Relaxed structures from a DFT study of CH3OH adsorbed on Ni(111)

They can include metastable forms and reference structures, such as a clean host or a free molecule. Learned potentials proposed many of the starting structures, and made any amorphous part.

A slab (CH4Ni64O, net moment 39.6 μB), relaxed in rev-vdW-DF2 with the first 32 atoms held:
70
Lattice="9.8909 0 0 -4.9455 8.5658 0 0 0 22.5" pbc="T T F"
Ni 0 0 6
Ni 2.473 0 6
Ni 4.946 0 6
Ni 7.418 0 6
Ni -1.236 2.141 6
Ni 1.236 2.141 6
Ni 3.709 2.141 6
Ni 6.182 2.141 6
Ni -2.473 4.283 6
Ni 0 4.283 6
Ni 2.473 4.283 6
Ni 4.946 4.283 6
Ni -3.709 6.424 6
Ni -1.236 6.424 6
Ni 1.236 6.424 6
Ni 3.709 6.424 6
Ni 0 1.428 8.019
Ni 2.473 1.428 8.019
Ni 4.946 1.428 8.019
Ni 7.418 1.428 8.019
Ni -1.236 3.569 8.019
Ni 1.236 3.569 8.019
Ni 3.709 3.569 8.019
Ni 6.182 3.569 8.019
Ni -2.473 5.71 8.019
Ni 0 5.71 8.019
Ni 2.473 5.71 8.019
Ni 4.946 5.71 8.019
Ni -3.709 7.852 8.019
Ni -1.236 7.852 8.019
Ni 1.236 7.852 8.019
Ni 3.709 7.852 8.019
Ni 1.239 0.71 10.027
Ni 3.712 0.711 10.026
Ni 6.187 0.71 10.026
Ni 8.659 0.712 10.03
Ni 0.002 2.854 10.029
Ni 2.476 2.853 10.032
Ni 4.949 2.853 10.033
Ni 7.424 2.854 10.029
Ni 1.24 4.994 10.028
Ni 3.713 4.995 10.032
Ni 6.186 4.994 10.027
Ni 2.475 7.137 10.026
Ni 4.949 7.138 10.024
Ni -1.232 5.006 10.057
Ni -2.46 7.13 10.052
Ni -0.007 7.129 10.054
Ni 2.468 0.013 12.016
Ni 4.955 0.015 12.011
Ni -1.233 2.137 12.028
Ni 1.24 2.137 12.03
Ni 3.712 2.141 12.031
Ni 6.186 2.138 12.03
Ni 0.017 4.266 12.02
Ni 2.48 4.279 12.031
Ni 4.946 4.279 12.03
Ni 7.41 4.268 12.018
Ni 1.26 6.419 12.014
Ni 3.713 6.424 12.03
Ni 6.163 6.421 12.009
Ni -4.943 8.564 12.031
Ni 2.477 8.565 12.027
Ni -1.228 6.422 12.153
O -1.37 6.381 14.246
H -2.247 6.785 14.406
H -0.29 8.1 14.83
H 0.573 6.528 14.875
C -0.38 7.031 15.082
H -0.653 6.901 16.139

A slab (CH4Ni64O, net moment 39.6 μB), relaxed in rev-vdW-DF2 with the first 32 atoms held:
70
Lattice="9.8909 0 0 -4.9455 8.5658 0 0 0 22.5" pbc="T T F"
Ni 0 0 6
Ni 2.473 0 6
Ni 4.946 0 6
Ni 7.418 0 6
Ni -1.236 2.141 6
Ni 1.236 2.141 6
Ni 3.709 2.141 6
Ni 6.182 2.141 6
Ni -2.473 4.283 6
Ni 0 4.283 6
Ni 2.473 4.283 6
Ni 4.946 4.283 6
Ni -3.709 6.424 6
Ni -1.236 6.424 6
Ni 1.236 6.424 6
Ni 3.709 6.424 6
Ni 0 1.428 8.019
Ni 2.473 1.428 8.019
Ni 4.946 1.428 8.019
Ni 7.418 1.428 8.019
Ni -1.236 3.569 8.019
Ni 1.236 3.569 8.019
Ni 3.709 3.569 8.019
Ni 6.182 3.569 8.019
Ni -2.473 5.71 8.019
Ni 0 5.71 8.019
Ni 2.473 5.71 8.019
Ni 4.946 5.71 8.019
Ni -3.709 7.852 8.019
Ni -1.236 7.852 8.019
Ni 1.236 7.852 8.019
Ni 3.709 7.852 8.019
Ni 1.241 0.71 10.026
Ni 3.714 0.712 10.03
Ni 6.184 0.71 10.027
Ni 8.658 0.711 10.027
Ni 0.004 2.852 10.032
Ni 2.479 2.854 10.029
Ni 4.948 2.854 10.029
Ni 7.421 2.853 10.032
Ni -1.233 4.995 10.032
Ni 1.241 4.994 10.027
Ni 6.185 4.994 10.028
Ni -2.47 7.137 10.026
Ni 0.003 7.138 10.024
Ni 3.713 5.006 10.057
Ni 2.486 7.13 10.052
Ni 4.938 7.129 10.054
Ni 0.01 0.015 12.012
Ni 7.414 0.013 12.016
Ni -1.233 2.141 12.031
Ni 1.24 2.138 12.03
Ni 3.713 2.137 12.028
Ni 6.185 2.137 12.03
Ni -2.466 4.279 12.031
Ni 0 4.279 12.03
Ni 2.465 4.268 12.018
Ni 4.962 4.266 12.02
Ni -3.685 6.419 12.014
Ni -1.233 6.424 12.029
Ni 1.217 6.421 12.009
Ni -2.468 8.564 12.027
Ni 0.003 8.563 12.03
Ni 3.717 6.422 12.153
O 3.575 6.383 14.247
H 2.716 6.823 14.408
H 5.524 6.454 14.873
H 4.714 8.053 14.858
C 4.589 6.984 15.091
H 4.314 6.845 16.146

A slab (CH4Ni64O, net moment 39.6 μB), relaxed in rev-vdW-DF2 with the first 32 atoms held:
70
Lattice="9.8909 0 0 -4.9455 8.5658 0 0 0 22.5" pbc="T T F"
Ni 0 0 6
Ni 2.473 0 6
Ni 4.946 0 6
Ni 7.418 0 6
Ni -1.236 2.141 6
Ni 1.236 2.141 6
Ni 3.709 2.141 6
Ni 6.182 2.141 6
Ni -2.473 4.283 6
Ni 0 4.283 6
Ni 2.473 4.283 6
Ni 4.946 4.283 6
Ni -3.709 6.424 6
Ni -1.236 6.424 6
Ni 1.236 6.424 6
Ni 3.709 6.424 6
Ni 0 1.428 8.019
Ni 2.473 1.428 8.019
Ni 4.946 1.428 8.019
Ni 7.418 1.428 8.019
Ni -1.236 3.569 8.019
Ni 1.236 3.569 8.019
Ni 3.709 3.569 8.019
Ni 6.182 3.569 8.019
Ni -2.473 5.71 8.019
Ni 0 5.71 8.019
Ni 2.473 5.71 8.019
Ni 4.946 5.71 8.019
Ni -3.709 7.852 8.019
Ni -1.236 7.852 8.019
Ni 1.236 7.852 8.019
Ni 3.709 7.852 8.019
Ni 1.239 0.712 10.025
Ni 6.185 0.712 10.03
Ni 8.658 0.712 10.032
Ni 0.005 2.855 10.026
Ni 7.421 2.854 10.029
Ni -1.232 4.994 10.03
Ni 1.239 4.993 10.026
Ni 3.713 4.995 10.026
Ni 6.187 4.993 10.027
Ni -2.467 7.134 10.024
Ni 0.002 7.137 10.028
Ni 2.476 7.136 10.031
Ni 4.95 7.136 10.032
Ni 3.713 0.723 10.053
Ni 2.487 2.847 10.054
Ni 4.938 2.846 10.056
Ni -1.232 2.141 12.03
Ni 1.221 2.136 12.015
Ni 6.204 2.139 12.02
Ni -2.468 4.283 12.029
Ni 0.003 4.281 12.029
Ni 2.468 4.299 12.012
Ni 4.957 4.299 12.012
Ni -3.705 6.422 12.03
Ni -1.234 6.421 12.028
Ni 1.239 6.422 12.029
Ni 3.713 6.426 12.028
Ni -2.484 8.548 12.008
Ni -4.944 8.563 12.032
Ni 0.013 8.55 12.02
Ni 2.479 8.562 12.03
Ni 3.714 2.144 12.154
O 3.666 2.005 14.248
H 2.83 1.521 14.404
H 4.658 3.681 14.878
H 2.875 3.868 14.853
C 3.705 3.183 15.091
H 3.667 2.877 16.146
